Relaxed point defects in SnNa2O3 (C2/c)

Each is one defect in a periodic cell, named by the atoms that it adds and removes. Nearby atoms may have rearranged, and its site needn't be the most stable one. Unless it was free, the lattice is the bulk crystal's, which may come from another functional.

One O vacancy (Na24O35Sn12, charge +2), loosely relaxed in r2SCAN:
71
Lattice="-8.2951 -4.7935 0.0127 -8.2951 4.7935 0.0127 1.8611 0 -10.8729" pbc="T T T"
O -5.875 -2.141 -9.336
O -8.602 -0.967 -9.271
O -3.149 -0.93 -9.314
O -11.691 0.817 -9.323
O -0.64 0.816 -9.284
O -8.598 2.605 -9.255
O -3.151 2.569 -9.302
O -5.885 3.798 -9.347
Na -6.906 -3.971 -8.162
Sn -4.111 -2.403 -8.163
Sn -12.401 -0.757 -8.151
Na -9.628 0.82 -8.154
Sn -9.715 -2.417 -8.131
Sn -1.412 -0.747 -8.142
Sn -6.938 -0.995 -8.035
Na -4.118 0.817 -8.049
Sn -6.939 2.627 -8.042
O -7.406 0.814 -7.286
O -5.156 -0.964 -6.997
O -10.663 -0.942 -6.988
O -13.179 0.816 -7.021
O -2.14 0.813 -6.974
O -10.669 2.582 -7.005
O -5.161 2.602 -7.026
O -7.976 -2.284 -6.907
O -7.957 3.92 -6.897
Na -11.497 -2.378 -5.372
Na -5.935 -2.405 -5.35
Na -3.283 -0.773 -5.385
Na -14.346 -0.73 -5.353
Na -11.447 0.748 -5.403
Na -5.904 0.744 -5.401
Na -0.402 0.76 -5.386
Na -8.911 -0.843 -5.304
Na -8.799 2.492 -5.314
O -6.821 -3.852 -3.871
O -4.041 -2.586 -3.871
O -12.614 -0.814 -3.872
O -7.108 -0.813 -3.874
O -1.566 -0.815 -3.856
O -9.581 0.949 -3.86
O -4.054 0.941 -3.884
O -6.818 2.204 -3.874
O -9.589 -2.579 -3.84
Sn -7.831 -2.414 -2.707
Na -10.597 -0.819 -2.696
Na -5.056 -0.818 -2.733
Sn -13.352 0.773 -2.707
Sn -7.827 0.776 -2.7
Sn -2.302 0.775 -2.704
Sn -10.594 2.389 -2.69
Sn -5.055 2.387 -2.73
Na -7.83 3.976 -2.715
O -6.065 -2.587 -1.568
O -14.084 -0.81 -1.556
O -8.833 -3.853 -1.531
O -11.611 -2.579 -1.545
O -8.547 -0.81 -1.517
O -3.041 -0.818 -1.543
O -11.604 0.943 -1.529
O -6.075 0.95 -1.536
O -8.838 2.195 -1.512
Na -6.698 -0.906 -0.152
Na -6.837 2.563 -0.153
Na -9.84 0.702 -0.079
Na -9.697 -2.393 -0.033
Na -4.144 -2.381 -0.029
Na -12.371 -0.782 -0.024
Na -15.266 0.742 -0.042
Na -4.209 0.756 -0.024
Na -9.609 4.027 -0.027

One O vacancy (Na24O35Sn12, charge +1, atomic moments summing to 0.6 μB), loosely relaxed in r2SCAN:
71
Lattice="-8.2951 -4.7935 0.0127 -8.2951 4.7935 0.0127 1.8611 0 -10.8729" pbc="T T T"
O -5.881 -2.166 -9.312
O -8.648 -0.937 -9.304
O -3.139 -0.935 -9.32
O -11.712 0.815 -9.307
O -0.641 0.814 -9.302
O -8.643 2.574 -9.29
O -3.138 2.57 -9.306
O -5.89 3.816 -9.325
Na -6.903 -3.972 -8.154
Sn -4.127 -2.388 -8.151
Sn -1.386 -0.772 -8.152
Sn -9.683 -2.395 -8.14
Sn -12.423 -0.777 -8.141
Sn -6.934 -0.846 -8.087
Na -9.671 0.819 -8.138
Na -4.109 0.815 -8.09
Sn -6.932 2.474 -8.092
O -7.935 -2.232 -6.969
O -10.677 -0.95 -6.982
O -5.148 -0.94 -6.987
O -13.17 0.813 -6.996
O -7.604 0.813 -7.016
O -2.104 0.812 -6.989
O -10.681 2.587 -6.993
O -5.154 2.576 -7.005
O -7.923 3.865 -6.958
Na -8.672 -4.034 -5.408
Na -11.506 -2.389 -5.397
Na -5.95 -2.398 -5.397
Na -8.855 -0.792 -5.374
Na -3.282 -0.76 -5.409
Na -14.345 -0.75 -5.392
Na -11.44 0.748 -5.411
Na -5.905 0.745 -5.397
Na -8.769 2.437 -5.375
O -6.815 -3.849 -3.878
O -9.579 -2.58 -3.854
O -4.039 -2.584 -3.87
O -12.621 -0.815 -3.862
O -7.099 -0.814 -3.861
O -1.563 -0.816 -3.864
O -9.578 0.947 -3.858
O -4.049 0.941 -3.879
O -6.81 2.208 -3.858
Sn -7.828 -2.414 -2.713
Na -10.59 -0.82 -2.702
Na -5.053 -0.82 -2.725
Sn -13.351 0.78 -2.708
Sn -7.823 0.78 -2.699
Sn -2.295 0.78 -2.711
Sn -10.59 2.385 -2.696
Sn -5.054 2.382 -2.72
Na -7.825 3.976 -2.716
O -6.071 -2.586 -1.565
O -14.082 -0.809 -1.551
O -3.029 -0.816 -1.554
O -8.833 -3.849 -1.537
O -11.606 -2.579 -1.549
O -8.547 -0.812 -1.53
O -11.602 0.943 -1.534
O -6.071 0.946 -1.531
O -8.837 2.203 -1.525
Na -6.728 -0.891 -0.108
Na -6.846 2.532 -0.102
Na -6.984 -4.04 -0.024
Na -9.682 -2.39 -0.006
Na -12.37 -0.761 0
Na -1.312 -0.76 -0.015
Na -9.81 0.731 -0.036
Na -4.211 0.757 -0.014
Na -12.433 2.398 0.005

One Na vacancy (Na23O36Sn12, charge -1), loosely relaxed in r2SCAN:
71
Lattice="-8.2951 -4.7935 0.0127 -8.2951 4.7935 0.0127 1.8611 0 -10.8729" pbc="T T T"
Na -4.975 -0.764 -10.856
Na 0.55 -0.738 -10.853
Na -10.594 2.389 -10.851
Na -7.894 0.751 -10.846
O -5.896 -2.23 -9.307
O -3.121 -0.958 -9.313
O -8.657 -0.937 -9.334
O -11.69 0.819 -9.324
O -6.177 0.81 -9.302
O -0.642 0.802 -9.331
O -8.65 2.581 -9.284
O -3.126 2.574 -9.334
O -5.897 3.841 -9.328
Sn -9.67 -2.389 -8.17
Sn -12.425 -0.779 -8.162
Na -4.135 0.815 -8.152
Na -6.891 -3.963 -8.099
Sn -4.154 -2.398 -8.129
Sn -6.895 -0.797 -8.126
Sn -1.372 -0.778 -8.142
Na -9.669 0.816 -8.137
Sn -6.897 2.4 -8.133
O -7.96 -2.208 -7.037
O -10.679 -0.958 -6.999
O -5.129 -0.923 -7.028
O -13.136 0.775 -7.018
O -7.638 0.808 -6.981
O -2.098 0.815 -7.005
O -10.681 2.579 -6.981
O -5.146 2.586 -7.008
O -7.906 3.847 -6.974
Na -8.577 -3.942 -5.46
Na -14.312 -0.621 -5.452
Na -3.224 2.379 -5.458
Na -3.386 -0.85 -5.398
Na -8.777 -0.778 -5.429
Na -5.947 0.621 -5.393
Na -11.482 0.781 -5.42
Na -8.737 2.415 -5.399
O -9.576 -2.574 -3.868
O -12.618 -0.805 -3.869
O -1.571 -0.812 -3.865
O -4.058 0.948 -3.883
O -6.833 -3.866 -3.831
O -4.004 -2.585 -3.82
O -7.124 -0.775 -3.826
O -9.581 0.958 -3.849
O -6.816 2.207 -3.849
Na -5.074 -0.829 -2.759
Sn -7.813 -2.397 -2.727
Na -10.589 -0.815 -2.708
Sn -13.364 0.793 -2.718
Sn -7.837 0.781 -2.683
Sn -2.292 0.784 -2.729
Sn -10.584 2.389 -2.677
Sn -5.064 2.402 -2.726
Na -7.827 3.982 -2.707
O -11.608 -2.58 -1.562
O -6.066 -2.562 -1.554
O -8.842 -3.835 -1.543
O -14.083 -0.809 -1.541
O -8.569 -0.817 -1.521
O -3.027 -0.8 -1.544
O -11.601 0.94 -1.513
O -6.066 0.956 -1.535
O -8.835 2.223 -1.523
Na -6.988 -4.022 -0.004
Na -9.666 -2.388 0.005
Na -12.364 -0.747 0
Na -4.219 0.74 -0.018
Na -6.911 2.399 0.006

One Sn vacancy (Na24O36Sn11, charge -4), loosely relaxed in r2SCAN:
71
Lattice="-8.2951 -4.7935 0.0127 -8.2951 4.7935 0.0127 1.8611 0 -10.8729" pbc="T T T"
Na -10.578 -0.784 -10.826
Na 0.566 -0.726 -10.775
Na -13.345 0.749 -10.815
Na -2.402 0.812 -10.774
Na -10.594 2.332 -10.759
Na -5.033 2.457 -10.83
Na -7.622 -2.372 -10.611
Na -5.141 -0.629 -10.605
Na -7.887 0.658 -10.647
O -5.694 -2.441 -9.474
O -8.9 -0.997 -9.473
O -6.064 1.079 -9.472
O -3.104 -0.925 -9.351
O -0.629 0.781 -9.358
O -11.62 0.781 -9.263
O -3.175 2.536 -9.278
O -8.679 2.595 -9.335
O -5.89 3.923 -9.287
Sn -9.584 -2.346 -8.156
Sn -1.37 -0.775 -8.155
Na -9.552 0.758 -8.151
Na -6.895 -3.861 -8.147
Sn -4.21 -2.341 -8.142
Sn -12.426 -0.78 -8.139
Na -4.243 0.757 -8.139
Sn -6.896 2.32 -8.148
O -2.175 0.782 -7.024
O -10.619 2.539 -7.011
O -5.117 2.594 -6.952
O -7.902 3.923 -7.007
O -10.688 -0.926 -6.943
O -13.161 0.782 -6.934
O -8.099 -2.439 -6.819
O -4.893 -0.996 -6.814
O -7.731 1.082 -6.816
Na -6.174 -2.368 -5.678
Na -8.653 -0.628 -5.687
Na -5.907 0.66 -5.639
Na -3.215 -0.78 -5.463
Na -14.36 -0.72 -5.516
Na -11.388 0.815 -5.519
Na -0.448 0.751 -5.478
Na -3.198 2.336 -5.531
Na -8.759 2.463 -5.46
O -6.824 -3.849 -3.891
O -12.624 -0.819 -3.871
O -7.106 -0.816 -3.864
O -4.039 0.935 -3.877
O -9.583 0.952 -3.854
O -9.596 -2.603 -3.801
O -4.01 -2.593 -3.849
O -1.559 -0.813 -3.834
O -6.814 2.209 -3.849
Sn -7.827 -2.404 -2.708
Na -10.589 -0.825 -2.687
Na -5.065 -0.825 -2.731
Sn -13.353 0.774 -2.739
Sn -7.829 0.766 -2.707
Sn -2.303 0.775 -2.676
Sn -10.585 2.375 -2.671
Sn -5.063 2.377 -2.744
Na -7.826 3.977 -2.708
O -11.641 -2.593 -1.568
O -6.058 -2.602 -1.616
O -14.096 -0.815 -1.581
O -8.55 -0.818 -1.554
O -6.07 0.953 -1.567
O -8.837 2.21 -1.566
O -8.831 -3.849 -1.526
O -3.03 -0.822 -1.548
O -11.616 0.935 -1.541

One Sn vacancy (Na24O36Sn11, charge -3, atomic moments summing to 0.8 μB), loosely relaxed in r2SCAN:
71
Lattice="-8.2951 -4.7935 0.0127 -8.2951 4.7935 0.0127 1.8611 0 -10.8729" pbc="T T T"
Na -10.564 -0.782 -10.851
Na -5.042 2.45 -10.853
Na 0.559 -0.726 -10.792
Na -13.348 0.744 -10.833
Na -2.394 0.798 -10.797
Na -10.595 2.351 -10.781
Na -7.893 0.683 -10.689
Na -7.637 -2.372 -10.644
Na -5.122 -0.641 -10.644
O -5.695 -2.434 -9.462
O -6.074 1.06 -9.452
O -8.89 -0.994 -9.449
O -3.108 -0.931 -9.333
O -11.626 0.783 -9.269
O -0.637 0.794 -9.342
O -3.164 2.543 -9.285
O -8.672 2.596 -9.322
O -5.889 3.907 -9.291
Sn -1.366 -0.774 -8.155
Na -6.893 -3.866 -8.15
Sn -9.617 -2.363 -8.146
Sn -4.184 -2.364 -8.148
Sn -12.427 -0.779 -8.134
Na -9.556 0.763 -8.149
Na -4.238 0.76 -8.136
Sn -6.899 2.354 -8.139
O -10.685 -0.932 -6.955
O -2.164 0.788 -7.015
O -10.632 2.546 -7.01
O -5.122 2.595 -6.966
O -7.904 3.918 -7.001
O -13.157 0.79 -6.949
O -8.089 -2.423 -6.833
O -4.898 -0.997 -6.839
O -7.723 1.066 -6.834
Na -6.147 -2.37 -5.641
Na -8.672 -0.629 -5.646
Na -5.905 0.68 -5.606
Na -14.353 -0.725 -5.498
Na -0.44 0.746 -5.456
Na -11.399 0.799 -5.496
Na -3.202 2.354 -5.504
Na -3.228 -0.786 -5.441
Na -8.751 2.456 -5.44
O -6.824 -3.848 -3.896
O -4.015 -2.591 -3.855
O -12.625 -0.819 -3.876
O -7.104 -0.817 -3.869
O -4.042 0.932 -3.883
O -9.584 0.955 -3.857
O -6.813 2.204 -3.857
O -9.593 -2.604 -3.811
O -1.558 -0.814 -3.839
Sn -7.826 -2.405 -2.709
Na -10.587 -0.825 -2.696
Na -5.066 -0.825 -2.726
Sn -13.353 0.773 -2.738
Sn -7.829 0.765 -2.71
Sn -2.305 0.775 -2.679
Sn -10.589 2.377 -2.674
Sn -5.061 2.377 -2.744
Na -7.826 3.976 -2.709
O -11.637 -2.589 -1.561
O -6.06 -2.603 -1.608
O -14.096 -0.818 -1.577
O -6.073 0.953 -1.562
O -8.84 2.206 -1.559
O -8.832 -3.848 -1.522
O -8.551 -0.819 -1.549
O -3.03 -0.821 -1.542
O -11.615 0.935 -1.537

One interstitial O atom (Na24O37Sn12, charge -2), loosely relaxed in r2SCAN:
73
Lattice="-8.2951 -4.7935 0.0127 -8.2951 4.7935 0.0127 1.8611 0 -10.8729" pbc="T T T"
Na -5.174 -4.034 -10.817
Na -4.965 -0.693 -10.803
Na 0.513 -0.724 -10.799
Na -10.677 -0.63 -10.798
Na -7.887 0.795 -10.777
Na -10.551 2.348 -10.777
Na -5 2.395 -10.791
O -9.653 -2.398 -10.431
O -5.863 -2.18 -9.276
O -3.122 -0.975 -9.295
O -11.743 0.834 -9.258
O -8.519 -0.615 -9.162
O -0.436 0.51 -9.168
O -6.097 0.854 -9.233
O -8.661 2.492 -9.225
O -3.456 2.584 -9.154
O -5.955 3.889 -9.243
Sn -9.666 -2.394 -8.476
Na -6.887 -3.965 -8.079
Sn -4.143 -2.378 -8.136
Sn -1.36 -0.823 -8.069
Sn -6.89 -0.74 -8.063
Na -4.131 0.816 -8.083
Sn -6.905 2.413 -8.087
Sn -12.477 -0.769 -8.027
Na -9.681 0.825 -8.039
O -7.916 -2.231 -7.032
O -10.672 -0.925 -6.984
O -2.116 0.83 -7.044
O -5.124 -0.946 -6.934
O -7.593 0.846 -6.858
O -13.186 0.856 -6.915
O -10.708 2.555 -6.93
O -5.213 2.609 -6.861
O -7.915 3.79 -6.849
Na -8.659 -3.963 -5.564
Na -8.837 -0.805 -5.503
Na -3.292 -0.765 -5.459
Na -3.179 2.343 -5.54
Na -5.989 -2.397 -5.436
Na -11.444 0.728 -5.412
Na -5.888 0.771 -5.429
Na -8.74 2.347 -5.392
Na -6.118 4.054 -5.401
O -4.092 0.852 -4.026
O -6.818 -3.849 -3.895
O -9.528 -2.6 -3.941
O -4.048 -2.59 -3.871
O -1.553 -0.862 -3.911
O -12.656 -0.784 -3.918
O -7.103 -0.821 -3.882
O -9.592 0.92 -3.856
O -6.848 2.208 -3.872
Sn -2.292 0.752 -2.834
Sn -5.069 2.362 -2.807
Sn -7.827 -2.421 -2.737
Na -10.589 -0.823 -2.713
Na -5.066 -0.83 -2.739
Sn -13.364 0.77 -2.715
Sn -7.825 0.766 -2.708
Sn -10.6 2.366 -2.701
Na -7.843 3.968 -2.706
O -11.592 -2.591 -1.92
O -8.845 -3.85 -1.596
O -6.084 -2.599 -1.566
O -14.108 -0.831 -1.604
O -8.53 -0.82 -1.565
O -3.017 -0.828 -1.606
O -6.07 0.936 -1.58
O -8.849 2.193 -1.557
O -11.618 0.949 -1.539
Na -4.132 0.61 -0.101
Na -9.488 -2.25 0.009

One interstitial O atom (Na24O37Sn12, charge -1, atomic moments summing to 0.9 μB), loosely relaxed in r2SCAN:
73
Lattice="-8.2951 -4.7935 0.0127 -8.2951 4.7935 0.0127 1.8611 0 -10.8729" pbc="T T T"
Na -7.629 -2.288 -10.853
Na -5.009 -0.723 -10.838
Na 0.531 -0.742 -10.849
Na -13.424 0.728 -10.825
Na -7.906 0.821 -10.799
Na -10.585 2.274 -10.77
Na -5.018 2.42 -10.81
O -9.533 -2.952 -10.172
O -5.875 -2.159 -9.274
O -3.108 -0.952 -9.308
O -6.127 0.853 -9.27
O -5.919 3.884 -9.258
O -8.601 -0.73 -9.245
O -11.737 0.87 -9.249
O -8.657 2.484 -9.241
O -3.318 2.704 -9.227
O -0.234 0.448 -9.139
Sn -9.679 -2.343 -8.27
Na -4.118 0.868 -8.155
Sn -4.148 -2.347 -8.125
Sn -1.344 -0.821 -8.109
Sn -12.471 -0.719 -8.058
Sn -6.903 -0.727 -8.111
Na -9.687 0.828 -8.077
Sn -6.896 2.436 -8.106
Na -6.808 -3.935 -8.018
O -2.093 0.854 -7.084
O -7.935 -2.192 -7.028
O -10.665 -0.918 -6.963
O -5.134 -0.909 -6.955
O -7.61 0.84 -6.924
O -13.159 0.874 -6.901
O -10.698 2.599 -6.946
O -5.174 2.616 -6.915
O -7.91 3.797 -6.868
Na -8.682 -3.996 -5.504
Na -8.832 -0.761 -5.469
Na -3.209 2.385 -5.499
Na -5.984 -2.37 -5.425
Na -3.301 -0.741 -5.445
Na -11.441 0.757 -5.404
Na -5.901 0.79 -5.446
Na -8.75 2.373 -5.399
Na -6.104 4.057 -5.409
O -4.088 0.913 -3.968
O -6.828 -3.83 -3.886
O -9.574 -2.581 -3.913
O -4.064 -2.577 -3.868
O -12.661 -0.781 -3.912
O -7.117 -0.807 -3.882
O -1.579 -0.813 -3.894
O -9.605 0.945 -3.872
O -6.857 2.218 -3.878
Na -10.605 -0.808 -2.753
Na -5.084 -0.826 -2.765
Sn -2.316 0.794 -2.767
Sn -5.09 2.397 -2.797
Sn -7.849 -2.402 -2.733
Sn -13.368 0.773 -2.704
Sn -7.856 0.779 -2.717
Sn -10.609 2.388 -2.711
Na -7.852 3.988 -2.713
O -11.643 -2.539 -1.768
O -8.855 -3.833 -1.579
O -6.097 -2.582 -1.566
O -14.105 -0.82 -1.568
O -8.567 -0.807 -1.562
O -3.043 -0.815 -1.601
O -6.102 0.953 -1.588
O -8.86 2.216 -1.561
O -11.614 0.944 -1.549
Na -4.337 0.464 -0.213
Na -12.309 -0.958 -0.022

One interstitial Sn atom (Na24O36Sn13, charge +4), loosely relaxed in r2SCAN:
73
Lattice="-8.2951 -4.7935 0.0127 -8.2951 4.7935 0.0127 1.8611 0 -10.8729" pbc="T T T"
Na -5.126 -4.034 -10.843
Na -7.628 -2.274 -10.837
Na -10.505 -0.632 -10.834
Na -7.829 0.787 -10.83
Sn -2.188 0.982 -10.798
Na -5.209 -0.523 -10.708
Na -10.267 2.053 -10.412
O -2.881 -0.645 -9.631
O -0.586 0.919 -9.483
O -2.948 2.449 -9.48
O -5.822 -2.126 -9.262
O -8.613 -0.857 -9.282
O -8.556 2.652 -9.258
O -5.825 3.882 -9.286
O -11.695 0.851 -9.232
O -6.134 0.88 -9.25
Na -6.873 -3.922 -8.152
Sn -1.274 -0.716 -8.17
Sn -4.196 -2.396 -8.057
Sn -9.584 -2.281 -8.121
Sn -12.45 -0.724 -8.09
Sn -6.872 -0.689 -8.081
Na -4.084 0.857 -8.112
Sn -6.847 2.455 -8.096
Na -9.621 0.866 -8.01
O -2.408 -2.085 -7.135
O -2.002 0.874 -7.083
O -7.873 -2.164 -6.986
O -10.695 -0.93 -7.034
O -5.093 -0.884 -6.952
O -5.085 2.615 -6.972
O -7.874 3.921 -6.969
O -13.167 0.836 -6.91
O -7.605 0.887 -6.924
Na -3.212 -0.665 -5.49
Na -8.632 -3.959 -5.445
Na -6.02 -2.385 -5.449
Na -11.489 -2.318 -5.387
Na -14.33 -0.679 -5.419
Na -8.83 -0.72 -5.425
Na -5.874 0.881 -5.443
Na -8.74 2.454 -5.411
Na -11.481 0.756 -5.342
O -6.847 -3.854 -3.925
O -9.614 -2.524 -3.853
O -7.15 -0.783 -3.865
O -9.661 0.978 -3.893
O -4.077 -2.538 -3.821
O -12.625 -0.798 -3.807
O -1.641 -0.809 -3.795
O -3.999 1.078 -3.804
O -6.791 2.124 -3.696
Na -5.088 -0.694 -3.16
Sn -7.969 0.76 -2.762
Sn -7.857 -2.411 -2.749
Sn -13.411 0.785 -2.715
Sn -2.253 0.835 -2.708
Sn -10.636 2.394 -2.685
Sn -5.052 2.436 -2.652
Na -7.837 3.991 -2.703
Na -10.625 -0.778 -2.644
O -6.219 -2.713 -1.596
O -8.866 2.215 -1.556
O -8.854 -3.81 -1.544
O -14.085 -0.819 -1.505
O -8.541 -0.767 -1.536
O -11.662 1.063 -1.475
O -3.076 -0.541 -1.363
O -11.574 -2.527 -1.335
O -5.694 0.909 -1.227
Na -5.006 -1.297 -0.88
Na -6.952 2.464 -0.018
Na -9.482 4.035 -0.013

One interstitial Sn atom (Na24O36Sn13, charge +2), loosely relaxed in r2SCAN:
73
Lattice="-8.2951 -4.7935 0.0127 -8.2951 4.7935 0.0127 1.8611 0 -10.8729" pbc="T T T"
Na -7.867 0.834 -10.854
Na -6.945 -1.778 -10.828
Na -4.759 -0.687 -10.849
Na -2.476 0.637 -10.849
Na -5.056 2.284 -10.834
Na -10.433 2.404 -10.827
Na -7.674 3.878 -10.83
O -8.535 -1.175 -9.359
O -11.681 0.705 -9.373
O -3.054 -1.054 -9.262
O -6.129 0.665 -9.288
O -8.588 2.457 -9.253
O -3.036 2.47 -9.297
O -5.729 -2.297 -9.212
O -0.6 0.634 -9.204
O -5.814 3.675 -9.216
Na -9.599 0.686 -8.156
Na -6.831 -4.092 -8.094
Sn -9.606 -2.514 -8.078
Sn -4.037 -2.461 -8.062
Sn -12.359 -0.943 -8.071
Sn -6.832 -0.881 -8.057
Sn -1.306 -0.918 -8.08
Na -4.073 0.711 -8.091
Sn -6.848 2.274 -8.082
O -7.851 -2.314 -6.954
O -10.595 -1.025 -6.982
O -13.055 0.699 -6.984
O -7.594 0.698 -6.954
O -5.074 -1.033 -6.927
O -2.049 0.702 -6.943
O -10.603 2.441 -6.934
O -5.084 2.449 -6.931
O -7.84 3.739 -6.94
Na -5.937 -2.426 -5.402
Na -8.787 -0.77 -5.446
Na -3.249 -0.796 -5.432
Na -11.373 0.716 -5.389
Na -5.851 0.713 -5.408
Na -0.319 0.692 -5.426
Na -3.169 2.346 -5.448
Na -8.708 2.36 -5.402
Na -6.012 3.991 -5.442
O -9.563 -2.551 -3.959
O -4.009 -2.55 -3.864
O -12.616 -0.799 -3.861
O -7.034 -0.784 -3.912
O -1.532 -0.798 -3.88
O -4.052 0.939 -3.922
O -9.556 0.972 -3.866
O -6.785 2.266 -3.888
O -6.774 -3.826 -3.838
Sn -7.83 -2.349 -2.823
Sn -7.785 0.842 -2.758
Sn -2.303 0.811 -2.821
Sn -5.054 2.39 -2.758
Na -10.561 -0.798 -2.744
Na -5.028 -0.805 -2.727
Sn -13.275 0.812 -2.738
Sn -10.552 2.415 -2.696
Na -7.818 4.021 -2.722
O -8.475 -0.726 -1.659
O -8.926 -3.65 -1.58
O -11.654 -2.552 -1.63
O -6.043 0.968 -1.573
O -8.797 2.252 -1.556
O -6.077 -2.608 -1.476
O -2.978 -0.754 -1.547
O -14.043 -0.74 -1.515
O -11.561 0.963 -1.536
Na -10.461 -3.077 -0.023
Na -12.277 -0.81 0.013
Sn -15.151 0.638 -0.009

One interstitial Sn atom (Na24O36Sn13, charge +3, atomic moments summing to 0.9 μB), loosely relaxed in r2SCAN:
73
Lattice="-8.2951 -4.7935 0.0127 -8.2951 4.7935 0.0127 1.8611 0 -10.8729" pbc="T T T"
Na -4.755 -0.673 -10.852
Na -5.047 2.28 -10.858
Na -6.986 -1.674 -10.819
Na -2.475 0.646 -10.834
Na -10.428 2.412 -10.829
Na -7.69 3.865 -10.849
O -11.71 0.706 -9.449
O -5.705 -2.397 -9.326
O -8.546 -1.166 -9.343
O -3.06 -1.051 -9.268
O -6.137 0.664 -9.307
O -8.589 2.47 -9.267
O -3.037 2.47 -9.299
O -5.783 3.786 -9.341
O -0.617 0.638 -9.192
Na -9.606 0.691 -8.163
Na -6.84 -4.082 -8.082
Sn -9.617 -2.521 -8.065
Sn -4.041 -2.459 -8.093
Sn -12.349 -0.932 -8.107
Sn -6.864 -0.871 -8.062
Sn -1.32 -0.909 -8.073
Na -4.076 0.71 -8.101
Sn -6.865 2.289 -8.119
O -7.852 -2.312 -6.954
O -5.104 -1.055 -6.986
O -10.607 -1.022 -6.985
O -13.043 0.699 -7.019
O -7.597 0.715 -6.969
O -10.616 2.435 -6.952
O -5.115 2.48 -7.013
O -7.832 3.743 -6.961
O -2.063 0.703 -6.921
Na -5.937 -2.426 -5.402
Na -8.786 -0.766 -5.441
Na -3.247 -0.811 -5.43
Na -11.379 0.717 -5.394
Na -5.86 0.711 -5.419
Na -0.321 0.689 -5.408
Na -8.702 2.348 -5.423
Na -3.165 2.336 -5.446
Na -6.005 3.987 -5.443
O -9.549 -2.593 -3.87
O -7.022 -0.796 -3.909
O -1.524 -0.803 -3.864
O -4.041 0.929 -3.917
O -9.554 0.961 -3.88
O -6.77 2.267 -3.888
O -6.756 -3.811 -3.801
O -4.017 -2.561 -3.841
O -12.635 -0.815 -3.806
Sn -7.806 -2.344 -2.79
Sn -7.784 0.843 -2.775
Sn -2.304 0.782 -2.794
Sn -5.046 2.359 -2.75
Na -10.556 -0.8 -2.735
Na -5.025 -0.811 -2.719
Sn -13.274 0.805 -2.7
Sn -10.543 2.394 -2.702
Na -7.806 4.008 -2.736
O -8.463 -0.72 -1.67
O -11.637 -2.566 -1.613
O -6.036 0.966 -1.576
O -8.791 2.245 -1.564
O -8.8 -3.682 -1.453
O -2.969 -0.762 -1.54
O -11.558 0.955 -1.522
O -6.093 -2.636 -1.381
O -14.111 -0.684 -1.42
Na -10.428 -3.098 -0.004
Na -12.268 -0.823 0.013
Sn -15.164 0.68 0.008
Na -9.743 0.858 0.012

O in place of one Na atom (Na23O37Sn12, charge +1), loosely relaxed in r2SCAN:
72
Lattice="-8.2951 -4.7935 0.0127 -8.2951 4.7935 0.0127 1.8611 0 -10.8729" pbc="T T T"
Na -7.621 4.101 -10.857
Na -7.687 -2.447 -10.797
Na -5.022 -0.693 -10.797
Na -7.867 0.733 -10.848
O -11.861 1.055 -9.789
O -8.697 -0.92 -9.298
O -3.143 -0.87 -9.344
O -0.658 0.844 -9.32
O -8.677 2.607 -9.287
O -3.158 2.63 -9.326
O -5.929 3.809 -9.254
O -5.963 -2.086 -9.223
O -6.215 0.841 -9.245
Na -6.901 -3.946 -8.207
Sn -9.683 -2.362 -8.156
Sn -4.207 -2.247 -8.189
Sn -1.387 -0.745 -8.165
Na -4.168 0.845 -8.15
Sn -12.519 -0.87 -8.119
Sn -6.967 -0.729 -8.078
Na -9.684 0.833 -8.142
Sn -6.959 2.412 -8.112
O -13.084 0.84 -7.154
O -10.735 2.572 -7.075
O -7.961 -2.199 -6.96
O -10.737 -0.899 -7.032
O -2.133 0.843 -7.013
O -7.944 3.874 -6.958
O -5.174 -0.906 -6.915
O -7.706 0.842 -6.931
O -5.197 2.562 -6.932
Na -3.281 -0.764 -5.46
Na -11.462 0.765 -5.454
Na -0.401 0.757 -5.472
Na -5.997 -2.378 -5.368
Na -8.84 -0.76 -5.395
Na -5.905 0.757 -5.44
Na -8.751 2.387 -5.398
Na -3.217 2.386 -5.449
Na -6.121 3.975 -5.372
O -9.598 -2.611 -3.913
O -12.596 -0.87 -3.936
O -1.556 -0.862 -3.898
O -9.571 0.899 -3.863
O -4.052 0.866 -3.926
O -6.819 2.16 -3.873
O -4.074 -2.632 -3.803
O -7.078 -0.899 -3.791
O -6.76 -3.814 -3.728
Sn -5.041 2.297 -2.769
Sn -7.926 -2.451 -2.706
Na -10.578 -0.869 -2.708
Na -5.046 -0.851 -2.699
Sn -13.268 0.644 -2.683
Sn -7.816 0.749 -2.688
Sn -2.308 0.726 -2.749
Sn -10.564 2.348 -2.7
Na -7.801 3.955 -2.637
O -8.873 -3.872 -1.587
O -11.597 -2.636 -1.602
O -14.008 -0.938 -1.622
O -3.008 -0.854 -1.571
O -8.534 -0.871 -1.524
O -11.553 0.894 -1.524
O -6.067 0.895 -1.546
O -8.826 2.176 -1.546
O -5.968 -2.8 -1.148
Na -6.889 2.541 -0.062
O -6.421 -3.672 -0.013
Na -3.943 -2.274 -0.008
Na -12.338 -0.822 -0.047
Na -4.222 0.777 -0.02
